Relaxed surfaces of In3Hf5N3 (R3m)

Miller indices refer to the conventional cell with roughly a = 3.2 Å, c = 60.5 Å. A slab's termination, or an adsorbate's site, needn't be the most stable one. Unless it was free, the lattice is the bulk crystal's, which may come from another functional.

A (0001) slab (5 Hf, 3 In and 3 N atoms), relaxed in r2SCAN with the first 5 atoms held:
11
Lattice="3.2223 0 0 -1.6112 2.7906 0 0 0 32.4825" pbc="T T F"
Hf 0 0 12.53
N 1.611 0.93 13.811
Hf 0 1.86 15.124
In 0 0 17.563
Hf 0 1.86 20.024
In 0 0 7.452
Hf 1.611 0.93 9.914
N 0 1.86 11.255
N 1.611 0.93 21.267
Hf 0 0 22.531
In 0 1.86 25.044
